Relaxed point defects in Ba4Ta2O9 (P63/m)

Each is one defect in a periodic cell, named by the atoms that it adds and removes. Nearby atoms may have rearranged, and its site needn't be the most stable one. Unless it was free, the lattice is the bulk crystal's, which may come from another functional.

One interstitial Mn atom (Ba24MnO54Ta12, net moment 3 μB), relaxed in r2SCAN with the lattice free:
91
Lattice="-0.0063 -10.5551 -0.0547 9.1873 -5.2721 -0.0225 0.0085 0.0871 16.5379" pbc="T T T"
O 6.625 -12.547 1.474
O 1.425 -9.185 1.636
O 4.285 -9.967 1.661
O 3.529 -7.154 1.716
O 7.348 -4.813 1.703
O 4.521 -4.001 1.657
O 7.657 -9.313 1.844
O 1.318 -4.66 1.941
O 0.494 -1.867 1.941
Ba 3.132 -12.328 2.051
Ba 9.181 -12.252 2.072
Ba 6.14 -7.095 2.151
Ta 3.051 -8.806 2.517
Ta 6.167 -3.554 2.477
Ta 0.048 -3.51 2.776
O 7.559 -13.575 3.908
O 4.961 -13.05 3.878
O 2.778 -10.326 3.964
O 4.52 -8.279 4.049
O 1.903 -7.793 4.005
Ba 3.114 -5.308 3.989
Ba 9.188 -5.283 4.04
O 5.82 -5.044 4.021
Ba 6.097 -10.523 4.121
O 8.884 -10.322 4.231
O 8.061 -7.748 4.172
O 1.449 -3.125 4.364
Ta 3.071 -8.771 5.511
Ta 6.051 -3.468 5.467
Ba 9.122 -12.495 5.818
Ta 9.095 -8.852 5.756
Ba 2.98 -12.234 5.956
Ba 6.083 -6.935 5.995
O 6.4 -12.358 6.218
O 4.276 -9.958 6.337
O 1.45 -9.397 6.281
O 4.413 -3.956 6.279
O 7.337 -9.126 6.361
O 3.409 -7.143 6.403
O 7.322 -4.569 6.366
O 0.395 -1.989 6.667
O 0.768 -4.888 6.939
Ba 9.155 -15.689 8.193
Ba 6.074 -10.513 8.18
Ba 3.195 -5.177 8.237
Mn 0.137 -5.715 8.627
O 1.616 -6.51 9.839
O 4.722 -11.758 10.048
O 1.848 -11.095 9.996
O 7.923 -11.055 9.968
O 5.663 -8.562 9.991
O 7.708 -6.452 9.993
O 4.892 -5.732 10.089
O 2.728 -3.332 10.111
O 8.775 -13.994 10.196
Ba 3.041 -8.708 10.449
Ba 6.143 -13.982 10.508
Ba 0.046 -3.262 10.511
Ta 3.091 -12.223 10.877
Ta 0.013 -7.008 10.892
Ta 6.11 -6.955 10.872
Ba 6.143 -10.451 12.324
O 7.294 -7.947 12.337
O 0.316 -5.437 12.317
O 7.701 -12.708 12.401
O 3.387 -10.703 12.357
Ba 0.015 -10.434 12.393
O 1.25 -7.947 12.364
O 4.668 -7.426 12.376
O 6.444 -5.42 12.406
Ba 3.083 -5.172 12.368
O 1.63 -2.16 12.428
O 4.254 -2.68 12.461
Ta 0.022 -6.94 13.841
Ta 3.093 -12.206 13.871
Ta 6.144 -6.915 13.864
Ba 3.089 -8.679 14.298
Ba 0.029 -3.433 14.262
Ba 6.16 -13.951 14.353
O 8.827 -13.854 14.688
O 4.713 -11.753 14.739
O 1.881 -11.002 14.691
O 8.031 -11.02 14.7
O 5.727 -8.579 14.673
O 1.657 -6.45 14.673
O 7.79 -6.51 14.714
O 4.943 -5.754 14.749
O 2.627 -3.261 14.798
Ba 6.186 -10.408 16.461
Ba 3.048 -5.199 16.492
Ba 0.047 0.039 16.523
